Relaxed structures: amorphous Hf88Te12 oxide

A learned potential made each cell by melting and quenching, and DFT then relaxed it at 0 K.

A cell of the glass, with its volume free (Hf29O66Te4), relaxed in r2SCAN+rVV10:
99
Lattice="10.8386 0 0 0 10.8386 0 0 0 10.8386" pbc="T T T"
O 6.058 6.115 0.003
O 3.526 5.08 0.206
O 8.594 0.491 0.402
O 9.643 2.666 0.384
O 0.088 6.464 0.517
O 4.149 1.342 0.801
Hf 6.268 8.307 0.814
Hf 3.228 3.163 0.924
O 1.247 4.046 1.107
Hf 2.02 6.123 1.187
Hf 6.881 4.582 1.33
O 0.171 0.414 1.517
O 8.922 5.15 1.598
O 5.444 10.009 1.622
O 5.08 3.574 1.755
Hf 5.851 1.401 1.972
O 7.81 7.516 1.957
O 10.235 8.69 2.032
Hf 9.087 1.576 2.143
O 7.454 2.77 2.054
O 2.498 7.834 2.319
O 5.315 7.521 2.51
Hf 9.698 6.745 2.552
O 7.462 0.384 2.819
O 3.112 5.256 2.842
Te 0.483 9.931 2.848
O 2.862 2.733 2.941
O 0.686 5.884 2.912
Hf 4.061 9.058 2.977
O 3.069 10.753 3.129
O 10.047 2.978 3.151
O 6.367 5.219 3.245
Hf 1.001 3.658 3.266
O 9.84 0.14 3.776
Hf 4.646 4.07 3.833
Hf 6.868 7.133 3.795
O 5.154 1.942 3.873
Hf 2.218 6.522 4.271
O 5.737 9.512 4.339
O 8.92 6.353 4.371
O 8.239 8.593 4.419
O 1.135 1.825 4.476
Hf 3.087 1.277 4.56
Hf 7.799 10.52 4.656
O 0.49 7.962 4.802
O 3.277 8.395 4.838
O 1.361 4.653 4.956
O 4.024 5.55 5.173
O 7.713 1.516 5.387
Hf 10.732 0.704 5.639
O 3.547 3.011 5.621
O 5.998 3.943 5.569
O 6.064 7.272 5.637
O 4.507 0.354 5.901
Hf 9.479 7.903 5.89
O 1.61 10.595 5.998
O 9.486 9.967 6.128
Hf 5.936 2.066 6.186
Te 5.155 9.334 6.177
O 2.092 6.549 6.374
Hf 1.801 8.567 6.436
Hf 2.577 4.594 6.594
O 6.877 10.075 6.599
Hf 5.626 5.64 6.695
O 10.282 2.123 6.831
Te 8.999 3.572 7.095
O 7.439 5.148 7.526
O 8.281 7.802 7.528
O 0.184 8.013 7.515
O 7.549 2.526 7.748
O 5.031 2.146 7.943
O 4.042 5.121 7.947
O 1.461 3.759 8.026
O 3.036 8.572 7.99
O 5.728 6.905 8.339
Te 2.032 1.952 8.422
Hf 7.893 9.629 8.514
O 9.009 0.502 8.804
O 9.654 3.513 8.874
O 3.228 0.168 9.232
Hf 7.561 6.344 9.154
O 6.2 10.522 9.186
O 9.618 6.134 9.303
Hf 0.145 7.618 9.524
Hf 4.958 1.168 9.616
O 0.718 1.372 9.593
Hf 4.258 6.311 9.643
O 9.637 9.061 9.629
Hf 8.213 2.116 9.825
O 3.131 2.697 9.762
Hf 2.955 9.186 9.819
O 2.223 7.027 10.001
O 7.369 8.256 9.987
O 7.849 4.432 10.302
O 1.086 9.354 10.443
Hf 10.361 10.788 10.357
O 4.468 8.173 10.621
O 6.405 2.095 10.703
Hf 9.946 4.61 10.749

A cell of the glass, with its volume free (Hf29O66Te4), relaxed in r2SCAN+rVV10:
99
Lattice="10.7692 0 0 0 10.7692 0 0 0 10.7692" pbc="T T T"
O 0.231 6.071 0.012
O 7.981 7.607 0.002
Hf 8.978 9.548 0.008
O 3.404 0.058 0.306
O 1.923 2.418 0.33
O 3.267 4.592 0.377
Hf 1.372 0.497 0.46
O 10.192 0.358 0.618
Hf 0.895 4.22 0.666
O 7.974 1.65 0.764
O 5.391 2.035 0.816
O 5.801 6.742 0.81
O 6.609 4.272 1.161
Te 7.567 6.22 1.322
Hf 0.887 7.364 1.496
O 9.871 8.322 1.457
Hf 3.596 9.204 1.609
O 10.236 3.294 1.681
O 1.538 9.492 1.656
Hf 6.518 0.352 1.766
O 3.198 7.229 1.921
O 8.244 10.117 1.898
Hf 9.5 1.502 2.19
O 1.385 5.421 2.275
O 5.473 9.416 2.339
O 0.941 1.192 2.532
Hf 5.923 3.223 2.758
O 7.555 7.447 2.875
O 4.175 3.961 3.132
O 7.655 1.707 3.199
Hf 3.289 5.676 3.293
Hf 9.175 8.812 3.319
O 3.208 10.418 3.301
O 5.317 1.301 3.401
O 0.284 7.723 3.468
O 7.077 4.506 3.806
Te 1.357 10.619 3.828
O 9.696 0.045 3.889
O 4.797 6.704 4.033
Hf 6.045 8.232 4.145
O 7.414 9.778 4.315
Te 0.696 3.668 4.556
O 9.708 2.679 4.669
O 2.189 1.202 4.932
O 2.108 5.43 4.923
Hf 4.302 0.581 4.956
O 10.253 5.12 4.979
Hf 8.05 0.746 5.11
O 9.222 7.667 5.109
O 4.711 9.366 5.13
Hf 8.308 4.189 5.226
O 1.978 8.37 5.284
Hf 0.48 7.078 5.389
O 7.378 2.693 6.091
O 6.627 7.623 6.059
O 3.997 2.166 6.165
O 6.155 0.586 6.336
O 1.312 3.413 6.345
Hf 3.429 8.575 6.488
O 3.887 6.644 6.689
O 8.674 10.388 6.691
O 4.922 4.366 6.767
O 7.794 5.496 6.757
O 0.382 0.883 6.852
O 3.215 10.578 6.918
Hf 8.565 7.493 6.984
Hf 2.711 4.916 7.138
O 1.043 6.079 7.137
Hf 5.743 6.096 7.115
O 10.559 8.304 7.119
Hf 2.195 1.587 7.206
Hf 5.558 2.504 7.39
Hf 10.491 10.207 7.979
Hf 7.128 10.564 8.088
O 2.403 8.585 8.258
O 5.321 9.412 8.286
O 2.748 3.255 8.405
Te 9.59 4.388 8.397
O 9.629 6.299 8.442
O 7.71 8.526 8.445
O 7.001 1.712 8.694
O 4.254 1.269 8.765
O 2.666 5.88 8.924
O 5.4 6.538 9.007
Hf 0.892 7.203 8.952
O 8.977 0.025 9.111
O 1.564 0.329 9.125
Hf 3.559 10.114 9.107
O 5.376 3.595 9.266
O 0.195 3.82 9.483
O 8.247 4.343 9.689
O 10.632 8.875 9.665
Hf 6.223 8.209 9.907
Hf 3.768 2.757 10.206
Hf 6.99 2.915 10.379
Hf 3.741 6.433 10.496
O 4.335 8.59 10.512
O 6.82 10.101 10.501
O 2.089 7.648 10.607

A cell of the glass, with its volume free (Hf29O66Te4), relaxed in r2SCAN+rVV10:
99
Lattice="10.8939 0 0 0 10.8939 0 0 0 10.8939" pbc="T T T"
O 8.676 2.055 0.113
O 5.751 7.056 0.159
Hf 1.969 2.939 0.357
O 0.294 1.634 0.612
Hf 4.344 5.47 0.589
O 9.745 6.361 0.715
Hf 10.035 8.51 0.687
Hf 6.058 9.083 0.738
O 8.3 4.219 0.825
O 7.955 8.286 0.824
O 1.161 9.596 0.816
Hf 7.601 6.159 0.881
O 1.277 6.913 0.879
O 0.444 4.329 0.973
O 9.718 10.504 0.989
Hf 6.648 2.798 1.516
O 5.967 4.754 1.473
Hf 9.857 2.996 1.578
O 3.243 4.089 1.562
O 6.209 0.141 1.673
O 4.279 9.212 1.754
Hf 2.38 8.357 1.904
O 3.758 6.725 2.026
Hf 0.476 0.211 2.225
O 2.138 1.836 2.279
Hf 0.008 6.016 2.514
O 10.539 8.058 2.586
Te 4.58 0.266 2.666
O 5.047 2.293 2.707
O 8.07 2.61 2.846
O 8.398 6.352 2.823
O 10.447 1.816 3.151
O 10.006 4.361 3.159
O 1.789 9.771 3.299
Hf 3.249 3.225 3.361
O 1.867 7.174 3.569
O 5.957 6.783 3.665
O 10.31 10.238 3.93
O 1.871 4.603 4.021
Hf 3.926 6.478 4.073
O 7.877 8.71 4.326
O 4.593 4.487 4.371
O 5.247 10.762 4.353
Hf 9.269 3.034 4.496
Te 7.635 6.845 4.462
Hf 0.458 8.501 4.468
O 10.581 6.548 4.661
O 4.067 8.199 4.913
O 3.16 1.919 5.058
Te 1.581 0.851 5.204
Hf 8.833 10.174 5.318
O 9.076 1.315 5.576
O 7.683 3.615 5.578
Hf 1.121 5.452 5.636
O 5.775 2.055 5.865
O 10.549 3.881 5.902
O 2.711 10.402 5.868
Hf 5.674 4.099 6.023
O 3.092 6.079 6.117
O 1.377 7.915 6.232
Hf 4.622 0.455 6.257
O 10.119 9.146 6.388
O 7.363 10.687 6.591
O 6.142 5.896 6.69
O 0.88 1.407 6.819
Hf 3.416 8.262 6.751
Hf 7.554 1.86 6.91
O 4.941 9.597 7.133
O 4.197 3.766 7.404
O 1.534 4.405 7.38
Hf 0.116 3.073 7.785
O 3.437 1.114 7.947
O 6.827 3.513 8.033
Hf 0.46 8.593 8.033
O 5.981 1.055 8.17
Hf 3.119 5.365 8.249
O 7.188 8.029 8.238
O 4.206 7.121 8.285
O 2.329 9.393 8.26
O 9.14 2.123 8.37
Hf 6.637 9.893 8.4
O 1.398 6.74 8.524
Hf 6.162 6.442 8.582
O 0.305 10.582 8.912
Hf 4.948 2.628 8.985
Te 2.234 0.299 9.201
O 10.18 4.385 9.234
O 1.238 2.152 9.272
O 8.302 10.395 9.423
O 4.801 4.919 9.535
Hf 8.161 3.639 9.648
O 7.623 5.609 9.744
O 10.414 7.885 9.671
O 5.452 9.773 9.992
Hf 9.705 0.621 10.078
O 2.287 4.841 10.107
Hf 0.423 5.903 10.173
O 3.652 2.223 10.445
O 6.369 2.77 10.426

A cell of the glass, with its volume free (Hf29O66Te4), relaxed in r2SCAN+rVV10:
99
Lattice="11.0792 0 0 0 11.0792 0 0 0 11.0792" pbc="T T T"
O 2.439 6.942 0.086
Hf 9.468 6.847 0.22
O 6.075 10.866 0.187
O 5.069 7.127 0.27
Hf 1.661 8.794 0.386
O 10.612 4.979 0.52
Te 5.305 1.444 0.607
O 3.012 3.502 0.623
Hf 3.611 5.399 0.775
O 8.045 5.452 0.79
Hf 7.727 9.819 0.846
O 5.6 4.691 0.85
O 8.997 0.202 0.977
O 6.963 2.276 1.264
O 10.985 7.805 1.282
O 7.951 7.853 1.349
O 10.477 2.036 1.756
Hf 6.433 6.453 1.825
O 1.843 5.431 2.183
Hf 0.02 3.913 2.256
O 2.278 8.545 2.322
O 5.786 8.369 2.513
O 4.354 6.159 2.615
Hf 8.489 1.603 2.716
O 7.331 10.681 2.668
Hf 0.807 7.054 2.895
O 9.241 3.502 3.237
O 1.522 3.203 3.374
O 10.541 5.642 3.369
Hf 3.966 8.017 3.375
O 7.205 5.824 3.502
O 4.321 10.078 3.826
Hf 2.83 4.638 3.942
O 9.564 0.635 4.025
Hf 6.396 9.621 4.042
O 7.034 2.087 4.084
Te 0.353 0.656 4.358
O 4.596 3.902 4.359
Hf 8.734 5.13 4.396
O 2.46 6.773 4.381
O 0.238 8.183 4.497
O 5.264 7.89 4.998
O 7.984 9.294 5.214
O 2.298 0.798 5.284
Hf 6.064 3.067 5.393
O 9.192 6.66 5.59
O 0.234 2.056 5.692
O 2.132 4.329 5.749
O 5.971 10.784 5.72
Hf 3.927 10.85 5.666
Hf 9.732 8.502 5.783
O 10.972 10.524 5.795
O 7.656 4.363 5.952
Hf 1.62 7.799 6.013
O 4.425 1.806 6.111
O 3.141 9.007 6.129
Hf 2.411 2.552 6.448
Hf 4.674 7.426 6.834
O 8.686 0.78 6.943
O 5.675 5.701 7.117
Hf 7.349 10.261 7.105
O 2.722 6.616 7.166
O 0.084 7.995 7.236
Hf 10.74 0.964 7.392
O 6.51 2.525 7.351
O 8.943 9.101 7.621
Te 7.481 5.693 7.721
O 6.082 8.623 7.658
O 3.816 11.001 7.808
O 3.617 3.129 8.048
O 1.485 1.785 8.14
O 9.923 2.852 8.063
Hf 4.949 1.601 8.244
O 0.78 10.427 8.177
Hf 8.107 1.983 8.512
O 6.69 0.331 8.612
O 7.565 4.189 8.937
O 4.073 7.649 8.877
O 1.113 4.783 8.984
Hf 10.426 9.21 8.973
O 9.733 0.366 9.22
Hf 2.214 6.486 9.17
Hf 2.391 10.98 9.265
O 6.769 6.599 9.44
O 9.59 6.049 9.463
Hf 10.379 4.186 9.657
O 0.781 7.997 9.731
Hf 2.474 3.274 9.788
O 3.506 5.097 9.801
Te 5.639 8.096 9.833
O 3.569 1.393 10.016
O 5.883 2.393 10.083
O 0.585 2.668 10.455
O 8.902 2.702 10.462
O 9.12 8.866 10.497
O 3.166 9.638 10.464
O 0.76 10.655 10.867
Hf 10.472 1.12 11.026
Hf 7.177 3.911 11.005

A cell of the glass, with its volume free (Hf29O66Te4), relaxed in r2SCAN+rVV10:
99
Lattice="10.7145 0 0 0 10.7145 0 0 0 10.7145" pbc="T T T"
Te 9.027 8.787 0.002
O 9.712 2.695 0.113
O 5.316 9.171 0.221
Hf 9.487 4.724 0.416
O 1.755 0.193 0.521
O 2.851 2.882 0.592
O 5.263 0.918 0.671
Hf 0.969 2.263 0.761
O 0.697 4.399 0.792
O 5.869 3.694 0.949
O 4.692 6.367 1.083
O 10.595 8.586 1.075
O 8.086 9.878 1.289
O 7.263 6.37 1.439
Hf 1.3 6.281 1.625
O 9.95 6.251 1.731
O 2.609 8.428 1.662
O 10.35 0.682 1.789
Hf 6.072 10.329 1.955
O 8.34 4.128 2.066
Hf 0.975 9.917 2.056
O 7.208 1.385 2.313
O 2.533 5.193 2.608
Hf 5.773 6.888 2.717
O 1.456 2.22 2.803
O 5.061 8.734 2.766
Hf 6.585 3.205 2.888
Hf 8.885 0.523 3.118
O 4.419 2.947 3.251
Hf 8.773 5.753 3.263
O 1.326 7.471 3.42
O 4.843 0.426 3.524
O 5.818 5.045 3.626
O 2.156 10.361 3.746
Hf 3.244 8.528 3.789
O 7.398 9.892 3.811
O 10.657 5.024 3.878
O 9.322 2.261 3.971
Hf 3.748 4.68 4.042
O 10.152 9.854 4.042
Hf 3.035 1.632 4.058
O 4.099 6.754 4.124
O 7.328 7.08 4.168
Hf 0.415 3.125 4.294
O 7.96 4.387 4.595
O 9.775 7.152 4.676
O 6.557 2.182 4.838
O 2.352 3.585 4.934
Te 0.813 6.583 5.139
Hf 8.514 8.727 5.118
Te 5.541 0.369 5.331
O 1.242 1.506 5.384
O 4.256 9.305 5.41
O 1.802 8.345 5.617
Hf 6.56 5.545 5.669
O 4.028 1.374 5.815
Hf 0.783 10.289 5.78
O 8.651 0.709 5.925
Hf 8.293 2.681 5.882
O 4.741 4.61 6.031
O 10.207 3.382 6.162
O 9.978 9.178 6.585
O 7.893 6.835 6.704
O 7.431 9.296 6.696
O 5.268 6.91 6.801
O 7.495 4.288 7.049
O 10.607 6.342 7.162
Hf 3.374 8.578 7.176
O 2.296 10.234 7.179
O 0.205 0.662 7.559
Hf 0.789 2.757 7.617
O 2.6 6.724 7.66
Hf 8.912 10.51 7.736
Hf 4.084 5.333 7.782
O 2.263 4.22 7.963
Hf 8.831 5.546 8.044
Hf 6.563 7.958 7.981
O 5.054 9.38 7.969
O 8.638 1.879 8.237
O 10.425 4.145 8.597
Hf 1.065 5.771 8.762
Hf 1.773 0.063 9.138
O 6.133 1.816 9.075
O 7.407 9.792 9.141
O 3.645 0.939 9.248
O 7.406 6.552 9.213
O 4.876 4.297 9.309
O 4.881 6.844 9.278
O 2.781 8.949 9.276
O 1.167 1.994 9.425
Hf 5.407 10.641 9.495
O 10.025 9.959 9.553
O 9.962 6.235 9.725
O 7.841 4.16 9.812
Te 7.93 2.189 9.977
O 2.07 6.518 10.439
Hf 4.503 2.616 10.467
Hf 6.093 5.53 10.533
Hf 3.693 7.869 10.709

A cell of the glass, with its volume free (Hf29O66Te4), relaxed in r2SCAN+rVV10:
99
Lattice="10.8935 0 0 0 10.8935 0 0 0 10.8935" pbc="T T T"
O 8.888 6.658 0.016
O 6.807 8.517 0.216
O 3.545 9.029 0.388
Hf 10.859 10.465 0.471
O 5.99 6.128 0.615
O 3.61 6.511 0.564
O 9.756 1.29 0.658
O 9.312 9.243 0.789
Hf 2.573 2.188 1.06
Hf 7.74 5.341 1.172
O 0.79 6.019 1.247
Te 2.288 7.84 1.363
O 3.937 3.504 1.483
O 8.915 3.61 1.51
O 1.008 0.865 1.732
O 1.032 3.313 1.867
Hf 4.636 5.307 1.93
O 0.978 9.393 1.957
O 6.798 10.449 2.03
Hf 7.867 8.778 2.085
Hf 10.204 2.229 2.458
O 6.478 4.677 2.636
O 3.372 1.064 2.704
O 7.906 6.81 2.652
Hf 1.1 4.963 2.949
O 2.978 5.52 3.165
O 8.82 0.999 3.291
Hf 1.839 10.631 3.428
O 5.079 6.737 3.524
O 3.249 9.279 3.558
O 9.174 9.295 3.658
Hf 6.898 0.239 3.829
O 10.729 6.29 3.835
O 6.185 2.101 3.861
O 0.272 1.264 4.148
O 10.566 3.727 4.081
Hf 6.908 5.935 4.323
Te 4.126 1.892 4.383
O 6.658 9.111 4.37
Hf 4.609 8.404 4.702
O 4.958 0.137 4.839
O 0.613 9.656 4.835
Hf 9.751 0.02 4.902
O 2.09 4.018 4.877
Hf 10.353 7.988 4.87
O 8.116 4.367 5.073
O 2.503 1.096 5.164
O 5.536 4.457 5.207
Hf 3.717 5.332 5.212
O 8.593 6.876 5.376
Hf 9.941 5.158 5.451
O 7.991 0.983 5.614
Hf 1.02 2.553 5.63
O 3.129 7.242 5.595
Hf 6.847 2.915 5.681
O 6.013 6.943 5.816
O 0.3 6.742 6.319
O 9.338 9.182 6.337
O 5.002 2.086 6.391
Hf 7.193 8.451 6.501
O 5.066 9.061 6.566
O 10.364 0.594 6.828
O 10.639 3.827 6.77
Hf 5.088 0.075 7.079
O 3.242 5.167 7.09
O 7.02 10.437 7.413
O 1.855 2.564 7.479
O 7.648 2.731 7.494
Hf 2.2 6.828 7.49
O 1.662 8.867 7.696
Hf 8.484 0.952 7.822
O 3.249 0.166 7.95
Hf 10.742 9.609 7.921
O 7.433 7.793 8.301
Hf 0.47 3.59 8.719
Te 5.953 4.434 8.746
O 5.335 1.387 8.793
Hf 3.306 2.097 8.8
O 1.107 5.588 8.803
O 9.902 2.144 8.919
O 3.496 7.717 8.881
O 5.522 6.187 8.998
O 10.24 7.873 8.981
O 9.199 10.227 9.104
Hf 2.804 9.583 9.32
O 5.134 9.772 9.418
O 4.383 3.722 9.451
O 0.939 10.491 9.617
Hf 8.435 8.427 9.835
O 7.53 1.157 9.878
O 1.83 2.789 10.065
O 10.093 4.391 10.106
O 7.168 4.08 10.284
Hf 10.85 6.36 10.317
Hf 5.037 7.589 10.35
Te 5.695 0.455 10.417
O 3.495 0.904 10.543
Hf 8.799 2.721 10.48
O 1.287 8.035 10.632
